Relaxed point defects in MgGa2SiN4 (Pmn21)

Each is one defect in a periodic cell, named by the atoms that it adds and removes. Nearby atoms may have rearranged, and its site needn't be the most stable one. Unless it was free, the lattice is the bulk crystal's, which may come from another functional.

Mg in place of one N atom (Ga16Mg9N31Si8, charge -1), loosely relaxed in r2SCAN:
64
Lattice="6.4035 5.387 -5.0908 6.4035 -5.387 -5.0908 -6.4035 5.387 -5.0908" pbc="T T T"
N 4.916 3.499 -13.287
N 7.797 3.62 -13.316
Si 6.326 4.353 -12.751
Mg 3.217 4.53 -12.713
N 6.393 4.351 -11.004
N 8.166 1.747 -10.782
N 1.768 7.149 -10.788
N 1.765 1.773 -10.746
N 4.622 1.788 -10.716
N 3.214 4.692 -10.607
Mg 6.397 0.926 -10.151
Si 9.598 0.919 -10.208
Ga 4.804 3.643 -10.185
Ga 8.02 3.616 -10.197
Si 3.222 6.395 -10.193
Ga 1.602 8.986 -10.161
Si 3.189 0.965 -10.142
Ga 1.615 3.62 -10.124
N 9.577 1.033 -8.454
N 3.212 6.609 -8.472
N -0.271 0.515 -8.413
N 3.177 1.06 -8.414
N 4.997 -1.723 -8.207
N -1.361 3.559 -8.185
N 4.951 3.62 -8.227
N 7.813 3.594 -8.247
N 1.511 3.659 -8.165
N 6.404 0.731 -8.059
N 0.022 6.104 -8.145
N 7.839 -1.696 -8.013
Mg 3.255 4.746 -7.865
Ga 1.231 1.449 -7.659
Ga 4.831 1.735 -7.678
Mg 3.181 -0.851 -7.606
Ga -1.595 1.718 -7.638
Ga 7.999 1.768 -7.632
Mg -3.179 4.419 -7.621
Si 0.039 4.427 -7.578
Si 6.402 4.403 -7.639
Ga -1.58 7.068 -7.565
Ga 1.57 7.176 -7.626
Si 6.392 -0.938 -7.513
Mg 2.735 2.716 -6.51
N 6.392 4.236 -5.908
N -0.116 4.505 -5.851
N 6.385 -1.033 -5.786
N 4.624 -3.67 -5.726
N -1.735 1.762 -5.693
N 4.435 1.768 -5.706
N 3.211 4.633 -5.662
N 3.309 -0.915 -5.519
N -3.235 4.655 -5.538
Mg 6.382 -4.587 -5.303
Mg 0.315 0.98 -5.198
Mg 6.322 0.9 -5.124
Ga -1.625 3.625 -5.079
Ga 4.85 -1.882 -5.023
Ga 4.786 3.611 -5.027
Si 3.018 0.726 -4.945
Ga 1.284 3.51 -4.855
N 3.245 0.929 -3.201
N 0.014 0.721 -3
Ga -1.557 1.824 -2.564
Ga 1.64 1.773 -2.536

Mg in place of one N atom (Ga16Mg9N31Si8, charge -3), loosely relaxed in r2SCAN:
64
Lattice="6.4035 5.387 -5.0908 6.4035 -5.387 -5.0908 -6.4035 5.387 -5.0908" pbc="T T T"
N 4.905 3.522 -13.323
N 7.796 3.635 -13.301
Si 6.311 4.356 -12.741
N 6.335 4.237 -10.982
N 4.639 1.728 -10.766
N 8.227 1.778 -10.794
N 1.72 7.15 -10.81
N 1.789 1.771 -10.743
N 3.244 4.71 -10.639
Mg 6.475 0.857 -10.223
Si 9.68 0.953 -10.24
Ga 4.76 3.54 -10.18
Ga 8.034 3.652 -10.2
Si 3.166 6.424 -10.227
Si 3.208 0.958 -10.118
Ga 1.635 3.63 -10.117
Ga 1.641 8.988 -10.142
N 9.625 1.052 -8.478
N 3.218 6.751 -8.517
N 3.314 1.088 -8.421
N -0.194 0.551 -8.268
N 5.002 -1.671 -8.213
N -1.297 3.607 -8.204
N 4.961 3.574 -8.211
N 7.817 3.629 -8.235
N 1.635 3.971 -8.249
N 7.86 -1.773 -8.121
N 6.52 0.706 -8.147
N -0.013 6.158 -8.115
Mg 3.401 4.933 -7.921
Mg 9.597 -0.865 -7.695
Ga 4.952 1.649 -7.686
Ga -1.535 1.757 -7.657
Ga 8.045 1.783 -7.668
Mg -3.145 4.463 -7.659
Si 6.471 -0.959 -7.59
Mg 3.163 -0.77 -7.598
Si 6.388 4.377 -7.559
Si 0.123 4.459 -7.585
Ga -1.63 7.094 -7.615
Ga 1.558 7.197 -7.626
Ga 1.207 1.294 -6.891
Mg 2.92 2.908 -6.913
N -0.021 4.421 -5.866
N 6.435 -0.998 -5.849
N 6.452 4.251 -5.847
N 3.473 4.786 -5.84
N 4.681 -3.529 -5.664
N -1.857 1.808 -5.746
N 4.58 1.774 -5.747
N -3.213 4.653 -5.553
N 3.282 -0.798 -5.495
Mg 6.413 -4.553 -5.178
Mg 6.351 0.896 -5.097
Si 2.982 0.951 -5.079
Ga 1.241 2.922 -5.063
Ga -1.568 3.636 -5.097
Ga 4.792 3.619 -5.073
Ga 4.862 -1.741 -5.03
Mg -0.192 0.754 -4.927
N 3.203 0.956 -3.276
N -0.113 0.675 -2.855
Ga 1.592 1.747 -2.563
Ga -1.577 1.925 -2.484

Mg in place of one N atom (Ga16Mg9N31Si8, charge +2, atomic moments summing to 0.6 μB), loosely relaxed in r2SCAN:
64
Lattice="6.4035 5.387 -5.0908 6.4035 -5.387 -5.0908 -6.4035 5.387 -5.0908" pbc="T T T"
N 4.978 3.558 -13.299
N 7.828 3.558 -13.309
Si 6.404 4.361 -12.708
N 6.399 4.241 -10.945
N 1.803 1.73 -10.781
N 4.714 1.719 -10.723
N 8.106 1.728 -10.739
N 3.11 4.666 -10.71
N 1.753 7.132 -10.742
Ga 4.629 3.684 -10.28
Ga 8.176 3.689 -10.302
Si 3.22 0.929 -10.159
Si 9.596 0.917 -10.186
Ga 1.557 3.561 -10.213
Mg -0.001 6.2 -10.158
Si 3.185 6.336 -10.168
Ga 1.601 8.979 -10.168
Mg 6.403 2.346 -9.425
N 3.192 1.028 -8.424
N 9.601 0.988 -8.447
N -1.518 3.512 -8.352
N 3.2 6.378 -8.433
N 5.016 -1.808 -8.335
N 5.004 3.533 -8.296
N 7.791 3.53 -8.31
N 7.86 -1.824 -8.206
N 6.408 0.71 -8.19
N 1.367 3.545 -8.233
N -0.001 0.65 -8.121
N -0.015 6.01 -7.975
Mg 3.235 -0.914 -7.795
Si 6.423 -0.995 -7.686
Mg 9.598 -0.914 -7.719
Ga -1.6 1.681 -7.675
Si -0.121 4.271 -7.736
Mg 3.182 4.449 -7.672
Ga 1.576 1.703 -7.628
Ga 8.065 1.686 -7.561
Si 6.399 4.412 -7.63
Ga -1.622 7.116 -7.616
Ga 1.614 7.116 -7.63
Ga 4.748 1.687 -7.544
N 6.39 -1.059 -5.931
N 6.415 4.3 -5.901
N 4.595 -3.656 -5.744
N 3.263 -0.695 -5.69
N -1.782 1.702 -5.726
N 1.778 1.74 -5.687
N 4.653 1.746 -5.636
N -3.217 4.635 -5.577
N 3.261 4.63 -5.594
Mg 0.046 5.709 -5.611
Ga 4.789 -1.822 -5.196
Ga -1.574 3.566 -5.229
Mg 6.398 -4.553 -5.145
Mg 0.006 0.828 -5.135
Si 3.209 0.956 -5.077
Ga 1.642 3.598 -5.073
Ga 4.82 3.593 -5.071
N 3.2 0.98 -3.334
N 0.005 0.685 -3.047
Mg 3.168 -0.932 -2.581
Ga -1.583 1.74 -2.593
Ga 1.594 1.727 -2.545

Mg in place of one N atom (Ga16Mg9N31Si8, charge +4, atomic moments summing to 0.5 μB), loosely relaxed in r2SCAN:
64
Lattice="6.4035 5.387 -5.0908 6.4035 -5.387 -5.0908 -6.4035 5.387 -5.0908" pbc="T T T"
N 4.97 3.578 -13.315
N 7.831 3.578 -13.315
Si 6.401 4.375 -12.714
N 6.4 4.253 -10.957
N 1.817 1.713 -10.798
N 4.724 1.719 -10.743
N 8.077 1.719 -10.743
N 3.134 4.668 -10.729
N 1.772 7.146 -10.731
Ga 1.623 3.541 -10.277
Ga 4.659 3.69 -10.283
Ga 8.141 3.69 -10.284
Si 3.241 0.93 -10.164
Si 9.56 0.93 -10.164
Si 3.185 6.324 -10.161
Ga 1.588 8.987 -10.167
Mg 6.401 2.295 -9.397
N 3.195 1.013 -8.433
N 9.606 1.014 -8.433
N 3.21 6.379 -8.426
N -1.459 3.533 -8.28
N 1.454 3.533 -8.279
N 5.007 3.529 -8.303
N 7.794 3.529 -8.303
N 4.983 -1.812 -8.231
N 7.819 -1.813 -8.231
N -0.003 0.664 -8.125
N 6.401 0.716 -8.118
Si -0.002 4.319 -8.072
N -0.003 6.019 -7.986
Mg 3.204 -0.89 -7.719
Mg 9.597 -0.89 -7.719
Ga -1.583 1.682 -7.655
Ga 1.578 1.682 -7.655
Mg 3.221 4.457 -7.687
Si 6.401 -0.974 -7.649
Si 6.401 4.405 -7.635
Ga -1.653 7.152 -7.641
Ga 1.647 7.152 -7.64
Ga 4.726 1.704 -7.544
Ga 8.076 1.704 -7.544
N 6.4 -1.078 -5.881
N 6.401 4.303 -5.902
Mg -0.004 5.781 -5.781
N 4.581 -3.674 -5.708
N -1.774 1.712 -5.707
N 1.767 1.712 -5.707
N 3.263 -0.719 -5.638
N 4.625 1.758 -5.64
N -3.174 4.63 -5.594
N 3.168 4.63 -5.593
Ga 4.774 -1.845 -5.187
Mg 6.401 0.868 -5.169
Mg 6.4 -4.555 -5.138
Mg -0.003 0.811 -5.128
Si 3.212 0.937 -5.071
Ga 4.81 3.599 -5.076
Ga -1.762 3.474 -5.012
Ga 1.756 3.474 -5.013
N 3.188 0.992 -3.336
N -0.003 0.683 -3.043
Mg 3.177 -0.93 -2.596
Ga -1.582 1.706 -2.547
Ga 1.577 1.706 -2.547

Mg in place of one N atom (Ga16Mg9N31Si8, charge -2, atomic moments summing to 0.6 μB), loosely relaxed in r2SCAN:
64
Lattice="6.4035 5.387 -5.0908 6.4035 -5.387 -5.0908 -6.4035 5.387 -5.0908" pbc="T T T"
N 4.937 3.536 -13.299
N 7.818 3.624 -13.32
Si 6.356 4.373 -12.759
N 6.402 4.33 -11.013
N 1.784 1.764 -10.756
N 8.207 1.771 -10.791
N 1.764 7.14 -10.811
N 4.643 1.764 -10.735
N 3.237 4.681 -10.588
Si 9.673 0.962 -10.252
Si 3.205 0.945 -10.161
Mg 6.444 0.906 -10.153
Ga 4.826 3.602 -10.203
Ga 8.049 3.641 -10.2
Si 3.214 6.402 -10.222
Ga 1.655 8.974 -10.161
Ga 1.618 3.615 -10.128
N 9.612 1.028 -8.487
N 3.231 6.666 -8.506
N -0.174 0.559 -8.372
N 3.192 1.027 -8.442
N 4.999 3.579 -8.256
N 5.001 -1.695 -8.191
N -1.334 3.588 -8.193
N 7.846 3.6 -8.249
N 1.556 3.727 -8.174
N 0.03 6.135 -8.16
N 6.412 0.745 -8.063
N 7.84 -1.705 -7.978
Mg 3.352 4.78 -7.992
Ga -1.558 1.735 -7.679
Ga 4.8 1.725 -7.666
Ga 8.024 1.764 -7.661
Mg 3.198 -0.855 -7.613
Mg 9.616 -0.861 -7.647
Mg -3.151 4.441 -7.634
Si 6.417 4.369 -7.613
Si 0.069 4.456 -7.583
Ga -1.577 7.089 -7.586
Ga 1.588 7.179 -7.63
Si 6.409 -0.919 -7.507
Ga 1.357 1.465 -7.549
Mg 2.736 3.006 -6.426
N 6.459 4.214 -5.888
N -0.087 4.509 -5.871
N 6.409 -0.976 -5.778
N -1.771 1.748 -5.754
N 3.474 4.794 -5.842
N 4.679 -3.55 -5.697
N 4.416 1.818 -5.718
N -3.196 4.636 -5.556
N 3.303 -0.835 -5.531
Mg 6.397 -4.582 -5.296
Mg 0.175 0.896 -5.124
Mg 6.314 0.948 -5.139
Ga -1.569 3.595 -5.086
Ga 4.86 -1.781 -5.021
Si 2.951 0.823 -4.969
Ga 4.824 3.655 -5.043
Ga 1.081 3.205 -4.787
N 3.247 0.952 -3.213
N -0.034 0.677 -2.923
Ga 1.617 1.752 -2.55
Ga -1.548 1.855 -2.536

Mg in place of one Ga atom (Ga15Mg9N32Si8, charge -1), relaxed in r2SCAN:
64
Lattice="6.4035 5.387 -5.0908 6.4035 -5.387 -5.0908 -6.4035 5.387 -5.0908" pbc="T T T"
N 4.959 3.596 -13.324
N 7.82 3.624 -13.322
Si 6.375 4.43 -12.729
N 6.397 4.321 -10.978
N 1.785 1.76 -10.765
N 4.637 1.764 -10.781
N 8.178 1.762 -10.782
N 1.775 7.148 -10.773
N 3.209 4.665 -10.678
Si 3.222 0.949 -10.156
Mg 6.404 0.86 -10.214
Si 9.604 0.961 -10.173
Ga 1.611 3.614 -10.161
Ga 4.79 3.605 -10.179
Ga 8.012 3.611 -10.186
Si 3.206 6.346 -10.174
Ga 1.613 8.998 -10.175
N 3.271 1.014 -8.449
N 9.595 1.067 -8.432
N 3.205 6.454 -8.431
N 1.436 3.71 -8.253
N 4.983 -1.766 -8.235
N 7.834 -1.762 -8.223
N -1.42 3.624 -8.23
N 4.977 3.624 -8.229
N 7.825 3.623 -8.234
N -0.073 0.683 -8.146
N 6.419 0.726 -8.116
N -0.015 6.134 -8.119
Mg 3.201 -0.852 -7.67
Mg 9.607 -0.856 -7.681
Mg 1.584 1.778 -7.652
Mg 3.196 4.529 -7.672
Si 6.408 -0.959 -7.626
Ga -1.579 1.765 -7.642
Ga 4.806 1.765 -7.636
Ga 7.992 1.779 -7.632
Si 0.018 4.44 -7.64
Si 6.4 4.427 -7.626
Ga -1.597 7.158 -7.626
Ga 1.582 7.166 -7.64
N 6.399 -1.058 -5.887
N 0.002 4.339 -5.888
N 6.402 4.323 -5.885
N 4.626 -3.623 -5.689
N -1.775 1.765 -5.686
N 4.627 1.756 -5.679
N 3.201 -0.729 -5.566
N 1.769 1.756 -5.615
N -3.202 4.649 -5.591
N 3.204 4.663 -5.569
Mg 6.404 -4.531 -5.113
Ga 4.792 -1.777 -5.084
Mg 0.009 0.86 -5.138
Mg 6.4 0.857 -5.122
Si 3.184 0.966 -5.064
Ga -1.608 3.611 -5.095
Ga 1.61 3.587 -5.094
Ga 4.789 3.6 -5.086
N 3.208 1.035 -3.314
N -0.002 0.724 -3.024
Mg 3.205 -0.875 -2.585
Ga -1.587 1.78 -2.544
Ga 1.598 1.775 -2.538

Mg in place of one Si atom (Ga16Mg9N32Si7, charge -2), relaxed in r2SCAN:
64
Lattice="6.4035 5.387 -5.0908 6.4035 -5.387 -5.0908 -6.4035 5.387 -5.0908" pbc="T T T"
N 4.958 3.684 -13.324
N 7.845 3.684 -13.324
Si 6.401 4.449 -12.722
N 6.401 4.324 -10.976
N 1.775 1.718 -10.791
N 4.613 1.781 -10.776
N 8.188 1.78 -10.776
N 1.785 7.161 -10.789
N 3.208 4.674 -10.689
Si 3.209 0.939 -10.173
Mg 6.4 0.872 -10.209
Si 9.593 0.939 -10.172
Ga 1.629 3.579 -10.163
Ga 4.778 3.619 -10.18
Ga 8.024 3.619 -10.18
Si 3.201 6.347 -10.174
Ga 1.615 9 -10.174
N 3.238 0.996 -8.435
N 9.563 0.995 -8.435
N 3.193 6.452 -8.432
N -1.628 3.52 -8.297
N 1.623 3.521 -8.297
N 4.965 -1.789 -8.182
N 7.837 -1.789 -8.182
N 4.983 3.625 -8.234
N 7.819 3.625 -8.234
N -0.002 6.352 -8.208
N -0.003 0.737 -8.104
N 6.4 0.727 -8.082
Mg 3.214 -0.873 -7.663
Mg 9.588 -0.873 -7.663
Mg 3.2 4.526 -7.669
Si 6.401 -0.976 -7.61
Ga -1.629 1.779 -7.647
Ga 1.624 1.78 -7.647
Ga 4.803 1.776 -7.639
Ga 7.998 1.776 -7.639
Mg -0.003 4.445 -7.646
Si 6.401 4.424 -7.63
Ga -1.57 7.201 -7.65
Ga 1.565 7.201 -7.65
N 6.401 -1.073 -5.864
N 6.401 4.332 -5.886
N 4.623 -3.67 -5.7
N -1.779 1.752 -5.679
N 1.773 1.752 -5.679
N 4.613 1.775 -5.698
N -0.003 4.362 -5.667
N 3.19 -0.714 -5.598
N -3.199 4.646 -5.577
N 3.193 4.646 -5.577
Mg -0.003 0.869 -5.153
Mg 6.401 -4.523 -5.1
Ga 4.769 -1.808 -5.072
Mg 6.4 0.869 -5.129
Si 3.198 0.96 -5.084
Ga -1.587 3.608 -5.065
Ga 1.581 3.608 -5.065
Ga 4.783 3.614 -5.084
N 3.205 1.064 -3.342
N -0.002 0.714 -3.049
Mg 3.198 -0.862 -2.578
Ga -1.596 1.758 -2.541
Ga 1.591 1.758 -2.542

Mg in place of one Si atom (Ga16Mg9N32Si7, charge -1, atomic moments summing to 0.8 μB), relaxed in r2SCAN:
64
Lattice="6.4035 5.387 -5.0908 6.4035 -5.387 -5.0908 -6.4035 5.387 -5.0908" pbc="T T T"
N 4.961 3.673 -13.326
N 7.841 3.673 -13.325
Si 6.401 4.441 -12.716
N 6.401 4.322 -10.975
N 1.773 1.728 -10.79
N 4.614 1.775 -10.775
N 8.187 1.775 -10.775
N 1.787 7.161 -10.788
N 3.211 4.673 -10.688
Si 3.203 0.945 -10.174
Mg 6.4 0.88 -10.208
Si 9.598 0.944 -10.173
Ga 1.633 3.587 -10.179
Ga 4.782 3.618 -10.177
Ga 8.02 3.617 -10.177
Si 3.201 6.346 -10.174
Ga 1.613 8.999 -10.178
N 3.223 1.011 -8.432
N 9.577 1.01 -8.432
N 3.197 6.449 -8.431
N -1.641 3.516 -8.297
N 1.635 3.517 -8.297
N 4.966 -1.785 -8.186
N 7.836 -1.785 -8.186
N 4.986 3.62 -8.235
N 7.817 3.62 -8.234
N -0.003 6.371 -8.224
N -0.003 0.734 -8.105
N 6.401 0.723 -8.088
Mg 3.211 -0.872 -7.663
Mg 9.591 -0.872 -7.663
Mg -0.003 4.443 -7.668
Mg 3.222 4.527 -7.662
Si 6.401 -0.976 -7.609
Ga -1.62 1.765 -7.629
Ga 1.613 1.766 -7.629
Ga 4.804 1.778 -7.639
Ga 7.997 1.777 -7.638
Si 6.401 4.422 -7.628
Ga -1.596 7.201 -7.639
Ga 1.59 7.201 -7.639
N 6.401 -1.07 -5.862
N 6.401 4.331 -5.885
N 4.625 -3.66 -5.699
N -1.774 1.754 -5.674
N 1.768 1.754 -5.674
N 4.611 1.774 -5.697
N -0.002 4.348 -5.691
N 3.188 -0.714 -5.597
N -3.199 4.65 -5.572
N 3.194 4.649 -5.572
Mg 6.401 0.875 -5.161
Mg 6.401 -4.524 -5.105
Ga 4.766 -1.801 -5.089
Mg -0.003 0.861 -5.138
Si 3.197 0.959 -5.084
Ga -1.6 3.607 -5.06
Ga 1.595 3.606 -5.06
Ga 4.786 3.612 -5.088
N 3.202 1.061 -3.341
N -0.002 0.714 -3.042
Mg 3.177 -0.86 -2.571
Ga -1.591 1.759 -2.542
Ga 1.587 1.759 -2.542

Ga in place of one N atom (Ga17Mg8N31Si8, charge +2), loosely relaxed in r2SCAN:
64
Lattice="6.4035 5.387 -5.0908 6.4035 -5.387 -5.0908 -6.4035 5.387 -5.0908" pbc="T T T"
N 4.964 3.614 -13.31
N 7.838 3.614 -13.31
Si 6.401 4.408 -12.733
N 6.4 4.267 -10.976
N 4.789 1.609 -10.788
N 8.015 1.608 -10.79
N 1.846 1.707 -10.775
N 1.841 7.167 -10.753
N 3.176 4.662 -10.712
Ga 4.7 3.649 -10.297
Ga 8.101 3.649 -10.297
Si 3.256 0.893 -10.169
Si 9.546 0.891 -10.169
Ga 1.617 3.556 -10.212
Si 3.231 6.337 -10.159
Ga 1.613 8.982 -10.159
Mg 6.404 2.071 -9.445
N -0.002 6.219 -8.487
N 3.185 1.029 -8.436
N 9.617 1.028 -8.436
N 3.211 6.388 -8.423
N 5.013 3.513 -8.327
N 7.79 3.514 -8.327
N -1.427 3.607 -8.281
N 1.423 3.608 -8.279
N 4.96 -1.822 -8.135
N 7.843 -1.822 -8.136
N -0.002 0.699 -8.133
N 6.401 0.733 -7.906
Si -0.003 4.557 -7.918
Mg 3.199 -0.879 -7.697
Mg 9.603 -0.88 -7.697
Ga -1.563 1.772 -7.655
Ga 1.558 1.772 -7.655
Si 6.401 4.384 -7.652
Mg 3.194 4.464 -7.677
Ga -1.556 7.125 -7.739
Ga 1.552 7.125 -7.74
Si 6.401 -1.009 -7.586
Ga 4.692 1.731 -7.537
Ga 8.111 1.731 -7.538
N 6.401 -1.141 -5.861
N 6.401 4.282 -5.91
Ga -0.004 5.346 -5.787
N 4.552 -3.681 -5.686
N -1.733 1.747 -5.689
N 1.728 1.746 -5.689
N 4.557 1.779 -5.661
N 3.222 -0.725 -5.621
N -3.156 4.599 -5.569
N 3.151 4.598 -5.569
Mg 6.401 0.875 -5.4
Mg 6.401 -4.55 -5.144
Ga 4.782 -1.831 -5.123
Mg -0.003 0.814 -5.113
Si 3.168 0.95 -5.067
Ga 4.786 3.595 -5.069
Ga -1.62 3.529 -4.946
Ga 1.616 3.529 -4.946
N 3.189 1.001 -3.331
N -0.002 0.678 -3.019
Mg 3.205 -0.924 -2.586
Ga -1.604 1.711 -2.514
Ga 1.599 1.711 -2.513

Ga in place of one N atom (Ga17Mg8N31Si8, charge +4), loosely relaxed in r2SCAN:
64
Lattice="6.4035 5.387 -5.0908 6.4035 -5.387 -5.0908 -6.4035 5.387 -5.0908" pbc="T T T"
N 4.973 3.587 -13.315
N 7.829 3.588 -13.314
Si 6.401 4.396 -12.729
N 6.402 4.291 -10.98
N 4.788 1.628 -10.774
N 8.016 1.628 -10.774
N 1.855 1.688 -10.808
N 3.217 4.677 -10.737
N 1.836 7.164 -10.699
Ga 1.762 3.502 -10.272
Ga 4.74 3.667 -10.276
Ga 8.063 3.667 -10.275
Si 3.262 0.894 -10.161
Si 9.541 0.893 -10.16
Si 3.25 6.346 -10.151
Ga 1.615 9.002 -10.158
Mg 6.402 2.043 -9.369
Si -0.003 4.345 -8.538
N 3.19 1.031 -8.431
N 9.612 1.032 -8.43
N 3.231 6.37 -8.419
N 5.013 3.502 -8.311
N 7.789 3.502 -8.311
N -1.471 3.555 -8.318
N 1.467 3.556 -8.319
N 4.994 -1.791 -8.136
N 7.808 -1.791 -8.138
N -0.002 0.683 -8.141
N -0.001 6.022 -8.062
N 6.401 0.741 -7.805
Mg 3.188 -0.876 -7.718
Mg 9.613 -0.876 -7.719
Mg 3.21 4.453 -7.67
Ga -1.648 7.15 -7.707
Ga 1.644 7.151 -7.706
Ga -1.562 1.732 -7.645
Ga 1.558 1.733 -7.647
Si 6.401 4.379 -7.644
Si 6.401 -0.972 -7.509
Ga 4.676 1.737 -7.499
Ga 8.126 1.737 -7.497
Ga -0.003 5.586 -6.034
N 6.401 4.281 -5.904
N 4.544 -3.698 -5.717
N -1.728 1.782 -5.685
N 1.723 1.781 -5.686
N 6.401 -1.098 -5.628
N 3.182 -0.709 -5.646
N 4.563 1.777 -5.609
N -3.155 4.609 -5.566
N 3.149 4.608 -5.565
Mg 6.401 0.973 -5.371
Mg 6.401 -4.551 -5.15
Ga 4.638 -1.885 -5.181
Mg -0.002 0.827 -5.121
Si 3.148 0.959 -5.061
Ga 4.783 3.615 -5.068
Ga -1.629 3.573 -4.984
Ga 1.621 3.574 -4.986
N 3.168 0.983 -3.329
N -0.002 0.67 -3.033
Mg 3.188 -0.933 -2.58
Ga -1.579 1.706 -2.543
Ga 1.576 1.706 -2.544

Ga in place of one N atom (Ga17Mg8N31Si8, charge +6), loosely relaxed in r2SCAN:
64
Lattice="6.4035 5.387 -5.0908 6.4035 -5.387 -5.0908 -6.4035 5.387 -5.0908" pbc="T T T"
N 7.78 3.636 -13.297
N 4.938 3.555 -13.19
Si 6.381 4.392 -12.665
Mg 3.232 4.54 -12.619
N 6.393 4.345 -10.92
N 8.142 1.728 -10.772
N 1.726 7.186 -10.835
N 4.605 1.739 -10.73
N 1.724 1.725 -10.619
N 3.203 4.716 -10.509
Mg 6.379 0.862 -10.265
Ga 1.607 3.635 -10.266
Si 3.22 0.896 -10.152
Si 9.574 0.973 -10.183
Ga 4.8 3.56 -10.192
Mg 0.071 6.263 -10.153
Si 3.167 6.51 -10.236
Ga 7.961 3.551 -10.131
Ga 1.589 8.992 -10.136
N 3.17 6.736 -8.513
N 3.205 1.018 -8.371
N 9.584 0.993 -8.446
Mg 3.216 4.839 -8.397
Ga 1.413 1.625 -8.318
N 4.995 -1.749 -8.193
N -0.124 0.649 -8.176
N 6.48 0.638 -8.158
N -1.368 3.584 -8.203
N 7.742 3.584 -8.22
N 1.568 3.547 -8.092
N 4.827 3.539 -8.132
N 0.004 6.06 -8.071
N 7.856 -1.828 -8.037
Ga 4.94 1.581 -7.764
Ga -1.629 1.755 -7.651
Ga 7.999 1.761 -7.66
Mg 3.172 -0.943 -7.648
Mg -3.231 4.382 -7.59
Si 0.029 4.38 -7.557
Si 6.342 4.358 -7.562
Ga -1.581 7.105 -7.555
Ga 1.554 7.21 -7.603
Si 6.382 -0.995 -7.541
Ga 3.18 3.081 -6.861
N 6.372 -1.025 -5.803
N 4.328 1.845 -5.761
N 0.034 4.244 -5.816
N 6.347 4.23 -5.84
N 4.581 -3.646 -5.697
N -1.786 1.806 -5.737
N 3.178 -0.818 -5.543
N -3.212 4.631 -5.53
N 3.189 4.555 -5.543
Mg 6.273 -4.626 -5.249
Ga 4.827 -1.869 -5.029
Mg -0.233 0.776 -5.008
Ga -1.629 3.599 -5.031
Si 3.446 0.672 -4.869
Ga 4.843 3.638 -4.878
Ga 1.523 3.984 -4.758
N 3.168 0.974 -3.255
N -0.065 0.678 -2.949
Ga 1.535 1.682 -2.457
Ga -1.626 1.831 -2.517

Ga in place of one N atom (Ga17Mg8N31Si8, charge -2), loosely relaxed in r2SCAN:
64
Lattice="6.4035 5.387 -5.0908 6.4035 -5.387 -5.0908 -6.4035 5.387 -5.0908" pbc="T T T"
N 4.922 3.423 -13.281
N 7.844 3.423 -13.281
Si 6.383 4.208 -12.675
N 1.854 1.827 -10.898
N 6.383 4.189 -10.913
N 4.632 1.695 -10.762
N 8.132 1.695 -10.761
N 1.73 7.13 -10.76
N 3.192 4.66 -10.696
Mg 6.382 0.841 -10.169
Si 3.172 0.971 -10.157
Si 9.592 0.972 -10.156
Ga 1.599 3.593 -10.154
Ga 4.741 3.554 -10.191
Ga 8.024 3.554 -10.188
Si 3.154 6.329 -10.156
Ga 1.542 8.987 -10.122
Ga -0.021 0.757 -8.439
N 3.28 1.106 -8.43
N 9.485 1.107 -8.429
N 3.181 6.362 -8.427
N 4.949 3.611 -8.261
N 7.817 3.612 -8.259
N 4.945 -1.709 -8.226
N 7.82 -1.708 -8.226
N -1.518 3.745 -8.208
N 1.477 3.744 -8.206
N 6.382 0.723 -8.085
N -0.02 6.074 -8.119
Mg 3.101 -0.819 -7.691
Mg 9.664 -0.819 -7.692
Si 6.382 4.388 -7.693
Si 6.382 -0.95 -7.599
Ga 4.83 1.785 -7.604
Ga 7.933 1.785 -7.605
Ga -1.725 1.865 -7.57
Ga 1.683 1.865 -7.57
Si -0.021 4.411 -7.624
Mg 3.24 4.518 -7.612
Ga -1.625 7.028 -7.603
Ga 1.585 7.028 -7.602
N 6.381 4.21 -5.978
N 6.382 -1.079 -5.863
N -0.022 4.321 -5.874
N 4.507 -3.561 -5.808
Mg 6.382 -4.492 -5.687
N 4.631 1.743 -5.669
N 3.169 -0.726 -5.605
N -1.865 1.825 -5.583
N 1.823 1.827 -5.583
N -3.274 4.662 -5.524
N 3.231 4.663 -5.523
Mg -0.021 0.849 -5.398
Ga 4.761 -1.795 -5.064
Mg 6.382 0.835 -5.099
Si 3.207 0.942 -5.064
Ga -1.653 3.652 -5.067
Ga 1.609 3.653 -5.067
Ga 4.819 3.6 -5.03
N 3.18 0.976 -3.335
N -0.021 0.742 -2.98
Ga -1.673 1.827 -2.641
Ga 1.63 1.828 -2.639
Mg 3.122 -0.868 -2.522
